Relaxed structures: Ge/Zn0.5625Cd0.4375S on Zn0.5625Cd0.4375S(110)

Each layer is strained to the substrate's lattice, and an alloy is one quasirandom cell.

Bulk Zn0.5625Cd0.4375S, strained in its (110) plane (7 Cd, 16 S and 9 Zn atoms), relaxed in r2SCAN+rVV10:
32
Lattice="7.8998 0 0 0 11.172 0 0 0 7.8769" pbc="T T T"
S 6.038 4.329 0.988
Cd 3.898 5.644 1.034
Zn 0.037 5.653 1.021
S 1.952 9.748 0.988
Zn 0.032 11.102 1.021
Zn 3.899 11.107 1.029
S 1.845 4.188 1.106
S 5.928 9.882 1.111
S 3.824 1.415 2.845
Cd 5.978 2.74 2.941
Zn 1.912 2.75 2.932
S 0.007 7.025 2.935
Zn 1.917 8.417 2.932
Zn 5.994 8.422 2.93
S 0.123 1.259 2.956
S 3.956 7.266 2.953
S 1.86 4.166 4.792
S 6.049 9.773 4.809
S 6.039 4.307 4.92
Cd 3.906 5.646 4.874
Zn 0.043 5.652 4.875
S 1.846 9.643 4.927
Zn 0.044 11.099 4.885
Cd 3.905 11.092 4.884
S 0.007 1.128 6.888
Cd 1.919 2.77 6.899
Cd 5.989 2.756 6.906
S 0.136 6.888 6.898
S 3.84 7.132 6.895
Zn 1.914 8.406 6.92
Cd 6.01 8.41 6.93
S 3.95 1.28 7.006

A superlattice of the two layers (14 Cd, 64 Ge, 32 S and 18 Zn atoms), relaxed in r2SCAN:
128
Lattice="7.8998 0 0 0 11.172 0 0 0 31.8181" pbc="T T T"
Ge 1.959 9.803 0.935
Ge 1.969 4.311 1.05
Ge 5.918 4.356 1.027
Ge 5.92 9.895 1.049
Ge 0.018 0.07 1.078
Ge 3.914 0.068 1.095
Ge 0.013 5.716 1.095
Ge 3.925 5.723 1.133
Ge -0.001 1.631 2.987
Ge 3.937 1.616 3.007
Ge -0.001 7.233 3.024
Ge 1.971 3.031 3.096
Ge 5.915 3.034 3.058
Ge 3.94 7.225 3.053
Ge 1.971 8.634 3.065
Ge 5.918 8.624 3.1
Ge 3.947 0.235 5.031
Ge 7.889 0.236 5.011
Ge 3.947 5.805 5.036
Ge 7.89 5.804 5.021
Ge 1.969 4.404 5.096
Ge 5.918 4.39 5.076
Ge 1.968 10.007 5.067
Ge 5.919 9.998 5.094
Ge 3.944 1.615 7.047
Ge 7.894 1.611 7.033
Ge 3.944 7.207 7.03
Ge 7.893 7.199 7.033
Ge 1.967 3.019 7.095
Ge 5.921 3.019 7.082
Ge 1.966 8.612 7.065
Ge 5.922 8.611 7.09
Ge 7.896 0.227 9.045
Ge 3.942 5.817 9.025
Ge 7.897 5.818 9.048
Ge 3.944 0.225 9.052
Ge 1.971 4.409 9.094
Ge 5.919 4.415 9.074
Ge 1.969 9.987 9.082
Ge 5.921 9.99 9.098
Ge 7.896 1.626 11.04
Ge 3.945 7.183 11.03
Ge 3.948 1.612 11.054
Ge 1.975 3.025 11.106
Ge 5.918 3.028 11.078
Ge 7.898 7.191 11.062
Ge 1.975 8.598 11.094
Ge 5.918 8.594 11.1
Ge 7.894 0.25 13.038
Ge 3.949 5.821 13.036
Ge 3.953 0.25 13.07
Ge 1.972 4.407 13.13
Ge 5.926 4.406 13.096
Ge 7.898 5.825 13.081
Ge 1.967 10.025 13.084
Ge 5.93 10.009 13.093
Ge 1.958 2.85 15.04
Ge 5.944 2.863 15.003
Ge 1.954 8.514 15.008
Ge 5.953 8.505 15.025
Ge 3.946 7.155 15.051
Ge 7.896 1.428 15.157
Ge 3.957 1.463 15.179
Ge 0.012 7.068 15.175
S 6.037 4.098 16.98
Zn 0.03 5.531 17.02
Cd 3.903 5.525 16.976
Zn 0.021 11.065 17.016
Zn 3.933 11.068 17.004
S 1.851 3.989 17.101
S 1.971 9.664 17.075
S 5.935 9.694 17.067
S 3.834 1.213 18.949
Zn 5.994 8.193 18.914
Zn 1.915 2.524 18.951
Cd 5.988 2.513 18.963
S 0.01 6.81 19.008
S 3.959 7.046 19.008
Zn 1.925 8.19 18.968
S 0.126 1.046 19.065
S 1.863 3.97 20.79
S 6.052 9.557 20.791
S 6.048 4.104 20.924
Cd 3.913 5.439 20.936
Zn 0.048 5.456 20.936
S 1.85 9.416 20.967
Zn 0.049 10.871 20.96
Cd 3.907 10.862 20.957
S 0.009 0.912 22.946
Cd 5.994 2.547 22.91
Cd 1.924 2.556 22.889
S 0.137 6.679 22.948
Cd 6.009 8.198 22.921
S 3.846 6.908 22.964
Zn 1.924 8.185 22.96
S 3.956 1.072 23.057
S 6.043 4.107 24.879
Zn 0.042 5.43 24.934
S 1.963 9.53 24.896
S 1.851 3.963 24.981
Cd 3.905 5.425 24.993
S 5.93 9.655 24.993
Zn 0.036 10.877 24.952
Zn 3.907 10.891 24.951
S 3.828 1.185 26.772
Zn 1.918 2.526 26.807
Cd 5.984 2.505 26.823
S 0.013 6.815 26.833
Zn 1.928 8.194 26.828
Zn 5.994 8.197 26.809
S 0.131 1.029 26.884
S 3.96 7.036 26.923
S 1.864 3.962 28.635
Zn 0.044 5.414 28.748
S 6.052 9.542 28.684
S 6.044 4.095 28.771
S 1.861 9.404 28.821
Zn 0.05 10.848 28.806
Cd 3.914 10.852 28.809
Cd 3.911 5.41 28.855
S 0.006 1.043 30.746
S 0.117 6.728 30.769
S 3.95 1.177 30.865
Cd 1.918 2.749 30.87
Cd 5.988 2.728 30.909
S 3.842 6.881 30.931
Zn 1.917 8.271 30.888
Cd 5.994 8.307 30.895
